Relaxed point defects in Ge3Sn7O20 (P2/c)

Each is one defect in a periodic cell, named by the atoms that it adds and removes. Nearby atoms may have rearranged, and its site needn't be the most stable one. Unless it was free, the lattice is the bulk crystal's, which may come from another functional.

One Ge vacancy (Ge23O160Sn56, charge -3, atomic moments summing to 0.8 μB), loosely relaxed in r2SCAN:
239
Lattice="0 11.2015 0 -0.0405 5.6007 -10.1642 -23.1651 0 -0.0922" pbc="T T T"
O -19.81 7.852 -10.006
O -19.858 13.474 -9.971
O -1.171 16.233 -9.994
O -15.284 7.853 -9.928
O -19.648 10.63 -9.947
O -15.294 13.444 -9.925
O -19.581 16.21 -9.942
O -10.515 7.825 -9.813
O -5.991 7.828 -9.77
O -10.313 10.649 -9.847
O -1.038 10.667 -9.8
O -10.517 13.427 -9.812
O -5.978 13.427 -9.774
O -10.311 16.251 -9.849
O -15.121 10.507 -9.724
O -15.119 16.1 -9.725
O -1.226 7.802 -9.631
O -5.813 10.528 -9.604
O -1.199 13.311 -9.595
O -5.831 16.115 -9.616
Sn -18.536 6.579 -9.101
Sn -20.986 9.331 -9.06
Sn -18.574 12.192 -9.095
Sn -21.053 15.068 -9.094
Sn -9.17 6.575 -8.958
Ge -16.301 9.248 -9.004
Sn -9.171 12.177 -8.961
Ge -16.302 14.839 -9.008
Sn -14.065 6.573 -8.922
Ge -6.934 9.25 -8.876
Sn -11.618 9.39 -8.941
Ge -0.035 12.046 -8.894
Sn -14.064 12.175 -8.92
Ge -6.935 14.841 -8.872
Sn -11.618 14.994 -8.941
Sn -4.7 6.578 -8.778
Sn -2.252 9.335 -8.82
Sn -4.661 12.194 -8.787
Sn -2.184 15.066 -8.789
O -17.404 4.912 -8.262
O -17.421 10.525 -8.275
O -22.04 13.312 -8.284
O -8.115 4.901 -8.153
O -22.011 7.8 -8.249
O -8.112 10.508 -8.155
O -17.246 7.827 -8.109
O -12.721 7.824 -8.067
O -22.195 10.669 -8.08
O -17.26 13.426 -8.105
O -12.719 13.426 -8.067
O -12.922 5.049 -8.029
O -7.953 7.856 -7.951
O -12.921 10.649 -8.031
O -7.944 13.447 -7.953
O -22.065 5.035 -7.883
O -3.651 5.01 -7.937
O -3.426 7.853 -7.875
O -3.587 10.632 -7.931
O -3.38 13.476 -7.906
O -19.815 14.549 -7.47
O -19.567 6.189 -7.41
O -19.774 8.962 -7.428
O -15.278 8.961 -7.381
O -19.623 11.792 -7.406
O -15.272 14.553 -7.386
O -10.304 6.155 -7.308
O -10.507 8.98 -7.273
O -10.302 11.759 -7.307
O -1.029 11.762 -7.268
O -10.505 14.58 -7.274
O -15.11 6.303 -7.181
O -5.965 8.984 -7.235
O -15.111 11.901 -7.182
O -5.963 14.578 -7.23
O -1.175 6.005 -7.142
O -5.814 6.294 -7.069
O -1.208 9.116 -7.06
O -5.78 11.9 -7.075
O -1.155 14.646 -7.074
Sn -18.54 4.62 -6.565
Sn -21.017 7.391 -6.599
Sn -18.526 10.24 -6.556
Sn -20.982 13.075 -6.563
Ge -16.293 7.56 -6.463
Ge -16.287 13.166 -6.466
Sn -14.056 4.63 -6.377
Sn -9.161 4.628 -6.416
Ge -0.033 4.799 -6.375
Sn -11.609 7.412 -6.399
Sn -14.052 10.23 -6.378
Sn -9.162 10.23 -6.421
Ge -0.027 10.363 -6.373
Sn -11.608 13.015 -6.4
Sn -2.208 7.408 -6.27
Ge -6.927 7.568 -6.333
Sn -4.657 10.224 -6.254
Sn -2.242 13.047 -6.271
Ge -6.914 13.16 -6.334
Sn -4.676 4.634 -6.238
O -22.05 3.479 -5.685
O -17.41 6.285 -5.719
O -22.035 9.106 -5.742
O -17.413 11.895 -5.727
O -17.25 3.376 -5.565
O -8.106 6.302 -5.615
O -17.248 8.973 -5.559
O -22.194 11.772 -5.566
O -8.095 11.897 -5.617
O -12.71 3.378 -5.526
O -22.201 6.165 -5.485
O -12.914 6.154 -5.488
O -12.708 8.978 -5.526
O -12.912 11.757 -5.491
O -7.933 3.351 -5.414
O -3.618 6.181 -5.373
O -3.376 8.943 -5.359
O -7.935 8.959 -5.414
O -3.589 11.778 -5.384
O -3.378 3.357 -5.347
O -19.61 5.007 -4.876
O -19.853 7.813 -4.923
O -19.6 10.616 -4.873
O -19.822 13.443 -4.909
O -10.291 5.045 -4.764
O -15.266 7.844 -4.841
O -10.29 10.646 -4.767
O -1.03 10.647 -4.752
O -15.27 13.448 -4.842
O -10.496 7.824 -4.731
O -5.958 7.826 -4.69
O -10.495 13.425 -4.733
O -5.947 13.421 -4.689
O -15.106 4.902 -4.638
O -0.993 4.999 -4.642
O -15.101 10.501 -4.641
O -5.793 4.905 -4.527
O -1.181 7.692 -4.508
O -5.773 10.505 -4.536
O -1.184 13.292 -4.539
Sn -20.972 3.754 -3.99
Sn -18.542 6.565 -4.022
Sn -20.963 9.338 -4.032
Sn -18.528 12.172 -4.017
Ge -16.287 3.641 -3.921
Sn -11.599 3.788 -3.858
Sn -9.151 6.575 -3.877
Ge -16.279 9.233 -3.924
Sn -11.596 9.389 -3.859
Ge -23.175 12.022 -3.926
Sn -9.15 12.174 -3.882
Ge -6.916 3.636 -3.792
Ge -0.02 6.422 -3.79
Sn -14.044 6.571 -3.834
Ge -6.909 9.244 -3.795
Sn -14.044 12.174 -3.839
Sn -2.233 3.738 -3.683
Sn -4.666 6.573 -3.7
Sn -2.224 9.357 -3.725
Sn -4.654 12.168 -3.695
O -22.017 2.09 -3.206
O -17.422 4.901 -3.178
O -22.012 7.689 -3.174
O -17.4 10.503 -3.188
O -8.093 4.903 -3.074
O -8.088 10.504 -3.076
O -22.204 10.598 -3.074
O -17.239 2.224 -3.024
O -12.7 2.222 -2.984
O -22.165 5.045 -2.965
O -17.25 7.818 -3.025
O -12.701 7.824 -2.983
O -7.931 2.247 -2.874
O -12.903 5.045 -2.948
O -7.927 7.85 -2.873
O -12.902 10.646 -2.95
O -3.346 2.215 -2.791
O -3.593 5.018 -2.842
O -3.376 7.845 -2.807
O -3.583 10.611 -2.838
O -19.817 3.338 -2.359
O -19.815 8.956 -2.37
O -15.257 3.355 -2.304
O -19.609 6.174 -2.334
O -15.259 8.948 -2.304
O -19.579 11.779 -2.346
O -10.486 3.378 -2.192
O -5.944 3.373 -2.159
O -10.285 6.156 -2.227
O -1.003 6.17 -2.153
O -10.484 8.979 -2.191
O -5.944 8.977 -2.153
O -10.283 11.755 -2.23
O -0.997 11.766 -2.231
O -15.101 6.294 -2.101
O -15.091 11.901 -2.103
O -1.16 3.505 -1.974
O -5.783 6.297 -1.991
O -1.145 9.082 -2.032
O -5.787 11.888 -1.999
Sn -18.54 4.62 -1.461
Sn -18.519 10.234 -1.478
Sn -20.987 1.803 -1.446
Ge -16.267 1.965 -1.384
Sn -20.951 7.445 -1.444
Ge -16.281 7.556 -1.383
Sn -11.586 1.811 -1.317
Ge -6.902 1.962 -1.254
Sn -14.034 4.627 -1.295
Sn -9.144 4.631 -1.338
Ge -23.167 4.762 -1.344
Sn -11.587 7.415 -1.316
Ge -6.908 7.567 -1.25
Sn -14.035 10.227 -1.3
Sn -9.14 10.233 -1.339
Ge -23.163 10.402 -1.337
Sn -4.669 4.64 -1.159
Sn -2.213 7.476 -1.155
Sn -4.656 10.221 -1.15
Sn -2.179 1.789 -1.118
O -21.985 3.514 -0.66
O -22.018 0.403 -0.575
O -17.383 0.691 -0.649
O -17.417 6.296 -0.644
O -22.039 9.042 -0.643
O -8.087 0.704 -0.536
O -17.227 3.382 -0.484
O -22.168 6.161 -0.451
O -8.085 6.302 -0.536
O -17.23 8.976 -0.488
O -12.893 0.554 -0.411
O -12.687 3.378 -0.445
O -12.895 6.157 -0.411
O -12.689 8.979 -0.444
O -3.631 0.59 -0.308
O -7.914 3.363 -0.337
O -3.417 3.362 -0.29
O -3.573 6.191 -0.311
O -7.921 8.955 -0.332
O -3.382 8.948 -0.248

One Sn vacancy (Ge24O160Sn55, charge -4), loosely relaxed in r2SCAN:
239
Lattice="0 11.2015 0 -0.0405 5.6007 -10.1642 -23.1651 0 -0.0922" pbc="T T T"
O -19.832 7.843 -10.042
O -15.264 7.865 -9.951
O -19.67 10.602 -9.951
O -19.839 13.435 -9.957
O -19.644 16.224 -10.003
O -15.28 13.446 -9.938
O -10.501 7.836 -9.825
O -5.973 7.831 -9.771
O -10.304 10.645 -9.84
O -1.048 10.655 -9.802
O -10.506 13.432 -9.822
O -5.965 13.437 -9.774
O -10.303 16.246 -9.841
O -1.047 16.275 -9.833
O -15.112 10.503 -9.719
O -15.097 16.093 -9.726
O -1.268 7.69 -9.615
O -5.811 10.522 -9.601
O -1.2 13.306 -9.589
O -5.807 16.112 -9.607
Sn -18.562 12.109 -9.072
Sn -20.932 14.996 -9.051
Ge -23.155 6.469 -8.979
Sn -18.602 6.6 -9.043
Sn -9.178 6.579 -8.96
Ge -16.307 9.242 -8.998
Ge -23.167 12.034 -8.981
Sn -9.178 12.177 -8.959
Ge -16.305 14.823 -9.018
Sn -14.083 6.572 -8.927
Sn -20.989 9.21 -8.928
Ge -6.937 9.246 -8.87
Sn -11.63 9.39 -8.939
Sn -14.078 12.169 -8.919
Ge -6.937 14.846 -8.87
Sn -11.629 14.991 -8.943
Sn -4.688 6.577 -8.777
Sn -2.253 9.361 -8.806
Sn -4.675 12.194 -8.773
Sn -2.203 14.996 -8.777
O -17.378 4.879 -8.289
O -22.147 7.724 -8.314
O -22.036 13.306 -8.264
O -17.385 10.518 -8.237
O -8.106 4.906 -8.15
O -22.268 4.985 -8.122
O -17.184 7.793 -8.124
O -12.7 7.806 -8.086
O -8.106 10.508 -8.148
O -22.216 10.65 -8.083
O -17.25 13.39 -8.125
O -12.708 13.416 -8.08
O -12.911 5.049 -8.025
O -7.942 7.847 -7.954
O -12.906 10.657 -8.019
O -7.939 13.447 -7.956
O -3.612 5.024 -7.924
O -3.415 7.855 -7.878
O -3.613 10.63 -7.931
O -3.381 13.465 -7.886
O -19.64 8.878 -7.556
O -19.642 6.044 -7.494
O -15.221 8.935 -7.405
O -19.636 11.745 -7.401
O -19.808 14.5 -7.429
O -15.259 14.527 -7.395
O -1.062 6.145 -7.275
O -10.295 6.161 -7.301
O -10.496 8.972 -7.281
O -10.295 11.762 -7.301
O -1.047 11.769 -7.274
O -10.498 14.575 -7.28
O -15.082 6.296 -7.173
O -5.961 8.979 -7.231
O -15.098 11.903 -7.171
O -5.957 14.578 -7.233
O -5.803 6.293 -7.069
O -1.261 9.144 -7.059
O -5.794 11.901 -7.069
O -1.19 14.729 -7.033
Sn -18.547 4.682 -6.581
Ge -16.277 7.561 -6.466
Sn -18.591 10.133 -6.531
Sn -20.951 13.019 -6.542
Ge -16.316 13.159 -6.47
Sn -14.071 4.62 -6.385
Sn -9.17 4.63 -6.418
Ge -23.124 4.838 -6.421
Sn -11.624 7.41 -6.4
Sn -14.07 10.234 -6.374
Sn -9.171 10.229 -6.418
Ge -23.184 10.369 -6.442
Sn -11.621 13.012 -6.401
Sn -2.206 7.445 -6.251
Ge -6.927 7.564 -6.33
Ge -6.925 13.166 -6.33
Sn -4.67 4.632 -6.238
Sn -4.665 10.228 -6.245
Sn -2.215 13.056 -6.241
O -22.044 3.462 -5.743
O -17.368 6.292 -5.717
O -22.119 9.157 -5.749
O -17.424 11.89 -5.734
O -17.257 3.389 -5.581
O -8.097 6.3 -5.609
O -17.153 9.018 -5.587
O -22.256 11.831 -5.555
O -8.096 11.9 -5.612
O -12.704 3.379 -5.535
O -12.896 6.138 -5.48
O -12.695 8.989 -5.54
O -12.904 11.755 -5.479
O -7.929 3.363 -5.417
O -22.197 6.077 -5.445
O -3.607 6.195 -5.39
O -7.93 8.962 -5.415
O -3.606 11.791 -5.39
O -3.409 3.343 -5.337
O -3.398 8.949 -5.335
O -19.613 7.986 -4.904
O -19.661 10.677 -4.895
O -19.846 13.446 -4.886
O -19.553 4.987 -4.843
O -10.283 5.042 -4.757
O -15.229 7.85 -4.844
O -10.283 10.644 -4.757
O -15.279 13.451 -4.845
O -1.101 5.036 -4.702
O -10.488 7.83 -4.74
O -5.955 7.828 -4.688
O -1.086 10.695 -4.723
O -10.489 13.431 -4.739
O -5.957 13.427 -4.687
O -15.091 4.889 -4.634
O -15.08 10.504 -4.62
O -5.783 4.912 -4.524
O -1.211 7.698 -4.497
O -5.782 10.508 -4.529
O -1.204 13.306 -4.493
Sn -20.961 9.224 -4.162
Sn -20.969 3.806 -4.049
Sn -18.568 6.607 -4.047
Sn -18.537 12.163 -4.039
Ge -16.315 3.647 -3.927
Sn -11.61 3.79 -3.862
Ge -23.149 6.406 -3.94
Sn -9.159 6.578 -3.877
Ge -16.274 9.229 -3.92
Sn -11.611 9.39 -3.86
Ge -23.164 12.019 -3.903
Sn -9.157 12.179 -3.879
Ge -6.916 3.645 -3.789
Sn -14.053 6.559 -3.836
Ge -6.917 9.244 -3.791
Sn -14.064 12.184 -3.838
Sn -2.24 3.763 -3.689
Sn -4.658 6.583 -3.701
Sn -2.214 9.368 -3.708
Sn -4.671 12.168 -3.705
O -22.042 2.11 -3.191
O -17.405 4.919 -3.163
O -22.033 7.676 -3.167
O -17.41 10.502 -3.199
O -8.084 4.908 -3.067
O -8.083 10.509 -3.068
O -17.256 2.222 -3.027
O -12.695 2.222 -2.991
O -22.211 4.996 -2.969
O -17.214 7.813 -3.021
O -12.689 7.814 -2.996
O -22.196 10.595 -3.041
O -7.923 2.247 -2.872
O -12.891 5.048 -2.936
O -7.923 7.85 -2.871
O -12.886 10.662 -2.941
O -3.393 2.244 -2.801
O -3.601 5.03 -2.828
O -3.381 7.859 -2.788
O -3.585 10.625 -2.833
O -19.835 3.384 -2.392
O -19.869 9.005 -2.352
O -15.258 3.344 -2.314
O -19.622 6.19 -2.333
O -15.235 8.95 -2.309
O -19.596 11.809 -2.349
O -10.475 3.374 -2.203
O -5.941 3.379 -2.15
O -1.017 6.146 -2.176
O -10.275 6.162 -2.219
O -10.476 8.975 -2.2
O -5.939 8.979 -2.151
O -10.274 11.764 -2.22
O -1.019 11.751 -2.19
O -15.083 6.297 -2.092
O -15.099 11.903 -2.098
O -1.191 3.498 -1.956
O -5.777 6.304 -1.987
O -1.168 9.103 -1.974
O -5.776 11.894 -1.987
Sn -20.946 1.875 -1.482
Sn -18.551 4.643 -1.465
Sn -20.933 7.479 -1.454
Sn -18.529 10.248 -1.49
Ge -16.298 1.963 -1.375
Ge -16.285 7.558 -1.389
Ge -23.125 10.37 -1.382
Sn -11.596 1.816 -1.318
Sn -14.054 4.62 -1.298
Sn -9.149 4.629 -1.336
Ge -23.143 4.759 -1.342
Sn -11.602 7.412 -1.317
Sn -14.041 10.236 -1.303
Sn -9.149 10.231 -1.337
Sn -2.225 1.822 -1.174
Ge -6.904 1.963 -1.249
Sn -4.67 4.643 -1.151
Sn -2.195 7.436 -1.161
Ge -6.909 7.568 -1.248
Sn -4.65 10.22 -1.151
O -17.414 0.705 -0.625
O -21.999 3.515 -0.621
O -17.408 6.293 -0.64
O -22.021 9.099 -0.605
O -22.178 0.571 -0.51
O -8.075 0.7 -0.528
O -17.224 3.397 -0.487
O -12.674 3.389 -0.455
O -22.199 6.203 -0.471
O -8.075 6.301 -0.528
O -17.219 8.985 -0.509
O -12.676 8.987 -0.458
O -12.881 0.554 -0.406
O -12.886 6.149 -0.403
O -3.594 0.578 -0.3
O -7.907 3.364 -0.334
O -3.388 3.36 -0.274
O -3.578 6.19 -0.295
O -7.908 8.963 -0.333
O -3.344 8.963 -0.254

One Sn vacancy (Ge24O160Sn55, charge -3, atomic moments summing to 0.8 μB), loosely relaxed in r2SCAN:
239
Lattice="0 11.2015 0 -0.0405 5.6007 -10.1642 -23.1651 0 -0.0922" pbc="T T T"
O -19.841 7.836 -10.014
O -19.847 13.424 -9.966
O -19.641 16.214 -9.991
O -15.274 7.857 -9.943
O -19.663 10.582 -9.929
O -15.289 13.439 -9.933
O -10.504 7.834 -9.822
O -5.969 7.833 -9.773
O -10.306 10.646 -9.841
O -1.044 10.651 -9.803
O -10.509 13.43 -9.819
O -5.964 13.438 -9.776
O -10.305 16.247 -9.842
O -1.04 16.265 -9.829
O -15.124 10.505 -9.718
O -15.106 16.093 -9.728
O -1.247 7.692 -9.615
O -5.806 10.52 -9.6
O -1.194 13.307 -9.598
O -5.803 16.112 -9.606
Sn -18.569 6.578 -9.07
Sn -18.559 12.12 -9.071
Sn -20.95 14.979 -9.067
Ge -23.166 6.452 -8.982
Sn -9.176 6.577 -8.959
Sn -21.006 9.233 -8.965
Ge -16.302 9.236 -8.998
Ge -23.175 12.035 -8.987
Sn -9.175 12.176 -8.959
Ge -16.3 14.822 -9.017
Sn -14.074 6.569 -8.927
Ge -6.938 9.245 -8.871
Sn -11.625 9.39 -8.939
Sn -14.072 12.169 -8.915
Ge -6.938 14.845 -8.87
Sn -11.624 14.991 -8.942
Sn -4.694 6.575 -8.778
Sn -2.261 9.363 -8.804
Sn -4.682 12.191 -8.776
Sn -2.216 14.99 -8.779
O -17.388 4.879 -8.289
O -22.14 7.727 -8.304
O -22.032 13.3 -8.266
O -17.417 10.497 -8.235
O -8.105 4.906 -8.15
O -22.247 4.997 -8.118
O -17.205 7.802 -8.119
O -12.706 7.81 -8.08
O -8.106 10.507 -8.148
O -22.211 10.647 -8.089
O -17.259 13.395 -8.116
O -12.713 13.419 -8.074
O -12.915 5.046 -8.028
O -7.941 7.847 -7.955
O -12.914 10.652 -8.022
O -7.939 13.447 -7.956
O -3.606 5.027 -7.921
O -3.407 7.85 -7.886
O -3.609 10.633 -7.927
O -3.377 13.459 -7.892
O -19.622 6.098 -7.486
O -19.659 8.877 -7.517
O -15.234 8.94 -7.401
O -19.639 11.736 -7.402
O -19.817 14.522 -7.435
O -15.266 14.533 -7.392
O -1.051 6.149 -7.275
O -10.297 6.16 -7.303
O -10.498 8.974 -7.278
O -10.297 11.761 -7.302
O -1.039 11.77 -7.275
O -10.499 14.576 -7.278
O -15.092 6.294 -7.179
O -5.957 8.977 -7.234
O -15.112 11.897 -7.175
O -5.954 14.576 -7.235
O -5.8 6.294 -7.067
O -1.245 9.135 -7.069
O -5.791 11.901 -7.067
O -1.181 14.726 -7.042
Sn -18.543 4.679 -6.578
Ge -16.272 7.563 -6.467
Sn -18.56 10.17 -6.497
Sn -20.953 13.026 -6.539
Ge -16.308 13.163 -6.466
Sn -14.065 4.621 -6.383
Sn -9.167 4.631 -6.418
Ge -23.13 4.833 -6.422
Sn -11.618 7.411 -6.399
Sn -14.064 10.233 -6.372
Sn -9.168 10.23 -6.417
Ge -0.024 10.373 -6.353
Sn -11.615 13.014 -6.399
Sn -2.214 7.442 -6.254
Ge -6.928 7.565 -6.33
Ge -6.927 13.167 -6.331
Sn -4.677 4.633 -6.24
Sn -4.673 10.231 -6.245
Sn -2.222 13.055 -6.243
O -22.093 9.166 -5.773
O -22.04 3.464 -5.741
O -17.388 6.301 -5.728
O -17.429 11.898 -5.727
O -17.26 3.389 -5.578
O -8.097 6.301 -5.609
O -17.159 9.014 -5.581
O -22.247 11.828 -5.555
O -8.095 11.901 -5.611
O -12.707 3.377 -5.53
O -22.192 6.075 -5.451
O -12.903 6.142 -5.484
O -12.699 8.985 -5.535
O -12.91 11.758 -5.484
O -7.928 3.363 -5.417
O -3.603 6.191 -5.387
O -7.929 8.963 -5.415
O -3.599 11.787 -5.387
O -3.403 3.347 -5.344
O -3.391 8.954 -5.346
O -19.563 5.001 -4.852
O -19.605 8.009 -4.895
O -19.662 10.686 -4.884
O -19.839 13.454 -4.887
O -10.285 5.044 -4.758
O -15.241 7.845 -4.84
O -10.285 10.645 -4.758
O -15.283 13.45 -4.841
O -1.094 5.033 -4.704
O -10.49 7.828 -4.737
O -5.952 7.831 -4.69
O -1.071 10.687 -4.723
O -10.491 13.43 -4.736
O -5.954 13.43 -4.689
O -15.099 4.895 -4.638
O -15.087 10.505 -4.623
O -5.78 4.911 -4.523
O -1.199 7.705 -4.51
O -5.779 10.508 -4.527
O -1.198 13.307 -4.499
Sn -20.977 9.247 -4.155
Sn -20.968 3.807 -4.043
Sn -18.559 6.602 -4.042
Sn -18.536 12.175 -4.022
Ge -16.307 3.649 -3.927
Sn -11.605 3.79 -3.86
Ge -23.155 6.408 -3.947
Sn -9.156 6.577 -3.877
Ge -16.269 9.231 -3.915
Sn -11.605 9.389 -3.858
Ge -23.168 12.026 -3.905
Sn -9.155 12.178 -3.878
Ge -6.918 3.644 -3.789
Sn -14.048 6.56 -3.834
Ge -6.918 9.243 -3.791
Sn -14.056 12.183 -3.838
Sn -2.247 3.764 -3.693
Sn -4.665 6.581 -3.702
Sn -2.223 9.368 -3.712
Sn -4.674 12.168 -3.705
O -22.033 2.11 -3.191
O -17.411 4.921 -3.17
O -22.025 7.677 -3.184
O -17.416 10.501 -3.199
O -8.084 4.908 -3.067
O -8.082 10.508 -3.068
O -17.258 2.23 -3.021
O -12.698 2.224 -2.987
O -22.205 5.003 -2.969
O -17.224 7.816 -3.016
O -12.694 7.817 -2.99
O -22.191 10.603 -3.039
O -7.921 2.247 -2.872
O -12.897 5.046 -2.938
O -7.922 7.849 -2.872
O -12.891 10.658 -2.944
O -3.387 2.242 -2.805
O -3.596 5.033 -2.826
O -3.376 7.855 -2.798
O -3.58 10.629 -2.832
O -19.835 3.38 -2.381
O -19.865 8.993 -2.365
O -15.264 3.351 -2.309
O -19.619 6.182 -2.331
O -15.245 8.951 -2.303
O -19.597 11.804 -2.337
O -10.478 3.376 -2.199
O -5.938 3.376 -2.152
O -10.277 6.16 -2.22
O -1.011 6.153 -2.18
O -10.478 8.976 -2.196
O -5.936 8.977 -2.153
O -10.275 11.762 -2.221
O -1.011 11.756 -2.187
O -15.091 6.294 -2.093
O -15.101 11.901 -2.101
O -1.186 3.497 -1.963
O -5.774 6.304 -1.985
O -1.165 9.102 -1.983
O -5.772 11.896 -1.985
Sn -20.948 1.867 -1.478
Sn -18.541 4.635 -1.464
Sn -20.941 7.468 -1.467
Sn -18.528 10.235 -1.49
Ge -16.286 1.963 -1.379
Ge -23.155 4.761 -1.35
Ge -16.283 7.554 -1.386
Ge -23.135 10.369 -1.385
Sn -11.592 1.816 -1.317
Sn -14.048 4.622 -1.295
Sn -9.147 4.629 -1.335
Sn -11.597 7.412 -1.315
Sn -14.036 10.234 -1.302
Sn -9.146 10.232 -1.337
Sn -2.229 1.824 -1.173
Ge -6.905 1.963 -1.249
Sn -4.674 4.642 -1.153
Sn -2.204 7.437 -1.165
Ge -6.909 7.568 -1.249
Sn -4.656 10.223 -1.154
O -17.41 0.697 -0.64
O -22.007 3.508 -0.625
O -17.416 6.286 -0.637
O -22.019 9.095 -0.622
O -22.173 0.565 -0.5
O -8.074 0.7 -0.528
O -17.232 3.385 -0.48
O -22.191 6.193 -0.472
O -8.075 6.301 -0.528
O -17.23 8.974 -0.502
O -12.681 8.982 -0.452
O -12.885 0.555 -0.409
O -12.68 3.385 -0.45
O -12.893 6.151 -0.404
O -3.586 0.575 -0.296
O -7.906 3.364 -0.333
O -3.379 3.36 -0.278
O -3.573 6.185 -0.293
O -7.907 8.963 -0.333
O -3.342 8.965 -0.262
